Relaxed surfaces of Eu2NiRhI (P-6m2)

Miller indices refer to the conventional cell with roughly a = 4.2 Å, c = 8.7 Å. A slab's termination, or an adsorbate's site, needn't be the most stable one. Unless it was free, the lattice is the bulk crystal's, which may come from another functional.

A (0001) slab (8 Eu, 4 I, 4 Ni and 4 Rh atoms, net moment 55 μB), relaxed in r2SCAN+rVV10:
20
Lattice="4.1573 0 0 0 7.2007 0 0 0 32.7076" pbc="T T F"
I 2.079 6.005 7.869
Eu 0 7.123 10.14
Eu 2.079 3.68 10.174
Rh 2.079 1.204 12.024
Ni 0 2.396 11.973
Rh 0 4.797 12.057
Ni 2.079 6.005 12.085
Eu 0 0.019 13.915
Eu 2.079 3.577 13.91
I 2.079 5.998 16.347
I 0 2.398 16.361
Eu 2.079 3.619 18.793
Eu 0 7.177 18.798
Ni 0 2.405 20.622
Rh 2.079 1.196 20.651
Rh 0 4.805 20.683
Ni 2.079 5.996 20.735
Eu 0 0.08 22.533
Eu 2.079 3.523 22.568
I 0 2.404 24.838

A (11-22) slab (12 Eu, 6 I, 6 Ni and 6 Rh atoms, net moment 79.9 μB), relaxed in r2SCAN+rVV10:
30
Lattice="7.2007 0 0 0 9.5736 0 0 0 26.451" pbc="T T F"
Eu 7.085 6.193 7.835
I 6.063 3.13 8.345
Ni 2.427 7.711 8.59
Rh 4.81 7.739 8.695
Eu 7.137 9.545 9.359
Eu 3.651 5.218 9.603
I 2.422 2.13 10.308
Rh 1.194 6.926 10.414
Ni 6.028 6.906 10.524
Eu 3.583 8.62 11.176
Eu 0.015 4.278 11.444
I 6.021 1.181 12.276
Ni 2.398 6.004 12.283
Rh 4.785 5.961 12.335
Eu 7.188 7.65 13.178
Eu 3.588 3.373 13.273
Rh 1.185 5.062 14.116
I 2.421 0.269 14.175
Ni 5.998 5.019 14.168
Eu 3.615 6.746 15.007
Eu 7.183 2.403 15.275
Ni 2.428 4.118 15.927
Rh 4.795 4.098 16.037
I 6.022 8.893 16.143
Eu 0.051 5.806 16.848
Eu 3.537 1.479 17.092
Rh 1.21 3.284 17.756
Ni 6.027 3.312 17.861
I 2.462 7.893 18.106
Eu 3.485 4.83 18.616

A (10-12) slab (8 Eu, 4 I, 4 Ni and 4 Rh atoms, net moment 53.4 μB), relaxed in r2SCAN+rVV10 with the first 10 atoms held:
20
Lattice="4.1573 0 0 0 11.2348 0 0 0 24.6721" pbc="T T F"
I 2.079 2.541 10.494
Ni 0 8.158 10.494
Eu 2.079 10.367 10.774
Eu 0 5.18 11.134
Rh 2.079 7.389 11.415
I 0 0.233 13.257
Ni 2.079 5.85 13.257
Eu 0 8.059 13.538
Eu 2.079 2.873 13.898
Rh 0 5.081 14.178
I 0 4.887 7.658
Ni 2.079 10.496 7.901
Eu 0 1.419 8.046
Eu 2.079 7.456 8.361
Rh 0 9.78 8.725
Ni 0 3.486 15.967
I 2.079 9.071 16.243
Eu 2.079 5.669 16.276
Eu 0 0.601 16.574
Rh 2.079 2.681 16.73

A (10-11) slab (8 Eu, 4 I, 4 Ni and 4 Rh atoms, net moment 41.4 μB), relaxed in r2SCAN+rVV10 with the first 8 atoms held:
20
Lattice="4.1573 0 0 2.0787 9.3452 0 0 0 27.4734" pbc="T T F"
Ni 2.079 7.496 11.437
Rh 4.157 7.033 12.545
Eu 2.079 4.84 12.93
I 4.157 2.13 13.099
Eu 2.079 8.302 14.375
Ni 4.157 6.109 14.76
Rh 2.079 5.646 15.867
Eu 4.157 3.453 16.252
Eu 4.157 1.455 7.681
Ni 4.157 8.856 8.233
Rh 2.079 8.492 9.278
I 2.079 3.541 9.453
Eu 4.157 6.241 9.642
Eu 2.079 0.372 11.048
I 2.079 0.713 16.409
Eu 4.157 6.868 17.878
Ni 2.079 4.608 18.029
Rh 4.157 4.077 19
Eu 2.079 2.015 19.462
I 2.079 8.724 19.861
